Computed properties of Zr5Cd2C3 (R-3m)

Zr5Cd2C3 was derived from Zr5Ga2C3 (R-3m; itself a constructed crystal) by replacing Ga by Cd.

Method
Our DFT code relaxed the cell in r2SCAN, with our DFT code's soft PAW datasets, plane waves to 500 eV, Gaussian smearing of 0.1 eV. A copy was also relaxed with the hybrid HSE06 (our DFT code), PBEsol (our DFT code) and the machine-learned potential PET-MAD-S 1.6.

Computing times, on virtual CPUs of a shared AMD EPYC server
Method | k-points | One run
r2SCAN (our DFT code) | 10×10×10 | 2.3 min on 1 CPU
PBEsol (our DFT code) | 10×10×10 | 73 s on 1 CPU
TM (VASP) | 10×10×10 | not given
r2SCAN (our DFT code, second run) | 10×10×10 | 96 s on 1 CPU
HSE06 (our DFT code) | 10×10×10 | 55 s on 16 CPUs
PET-MAD-S 1.6 | n/a | under 1 s on 1 CPU
One run is the wall time to compute the 10-atom cell from scratch, at fixed geometry with those k-points, plus any analysis of its bands, orbitals and charges, which differs between methods.

The formation energy's elemental references include diamond-cubic C. HSE06 tends to make a metal's bands too wide and its moments too large, so a GGA is often nearer to measurement. The density of states is a broadened average over interpolated bands, and can be 20% or more from the value at the Fermi level itself.

Structure
data_Zr5Cd2C3
_symmetry_space_group_name_H-M 'R-3m'
_symmetry_Int_Tables_number 166
_cell_length_a 3.34
_cell_length_b 3.34
_cell_length_c 53.856
_cell_angle_alpha 90
_cell_angle_beta 90
_cell_angle_gamma 120
loop_
_atom_site_label
_atom_site_fract_x
_atom_site_fract_y
_atom_site_fract_z
C1 0 0 0.5
C2 0 0 0.3597
Cd1 0 0 0.0959
Zr1 0 0 0
Zr2 0 0 0.1899
Zr3 0 0 0.2853

Stability
At 0 K, PBEsol finds no imaginary vibration at the zone centre.

Properties
Property | r2SCAN | HSE06 | PBEsol | PET-MAD-S 1.6
Formation energy (eV/atom) | −0.761 | −0.753 | −0.685 | −0.751
Volume per atom (Å³) | 17.34 | 17.27 | 16.83 | 17.31
Bulk modulus (GPa) | 123 | n/a | 126 | 113
Density of states at E_F (states/eV per atom) | 0.43 | 0.33 | 0.49 | n/a
Shear modulus (GPa) | 62 | n/a | n/a | 44
Debye temperature from elasticity (K) | 385 | n/a | n/a | 328

It has no band gap in r2SCAN, and the states at the Fermi level are mainly Zr d. It has none in HSE06 either.